Relaxed crystal structures

Sr2P (P-3m1), relaxed in r2SCAN:
{"group": "P-3m1", "cell": {"a": 4.457, "c": 7.544}, "sites": [["Sr", "2d", "1/3", "2/3", 0.207], ["P", "1a", 0, 0, 0]]}

Sr2Cl (P-3m1), relaxed in r2SCAN:
{"group": "P-3m1", "cell": {"a": 4.215, "c": 7.4}, "sites": [["Sr", "2d", "1/3", "2/3", 0.2787], ["Cl", "1a", 0, 0, 0]]}

KSn2 (P-3m1), relaxed in r2SCAN:
{"group": "P-3m1", "cell": {"a": 4.666, "c": 5.841}, "sites": [["Sn", "2d", "1/3", "2/3", 0.4155], ["K", "1a", 0, 0, 0]]}

CsSn2 (P-3m1), relaxed in PBEsol:
{"group": "P-3m1", "cell": {"a": 4.679, "c": 6.397}, "sites": [["Sn", "2d", "1/3", "2/3", 0.4254], ["Cs", "1a", 0, 0, 0]]}

La2I (P-3m1), relaxed in r2SCAN:
{"group": "P-3m1", "cell": {"a": 4.059, "c": 7.988}, "sites": [["La", "2d", "1/3", "2/3", 0.3191], ["I", "1a", 0, 0, 0]]}

La2I (P-3m1), relaxed in PBEsol:
{"group": "P-3m1", "cell": {"a": 3.893, "c": 7.993}, "sites": [["La", "2d", "1/3", "2/3", 0.3168], ["I", "1a", 0, 0, 0]]}
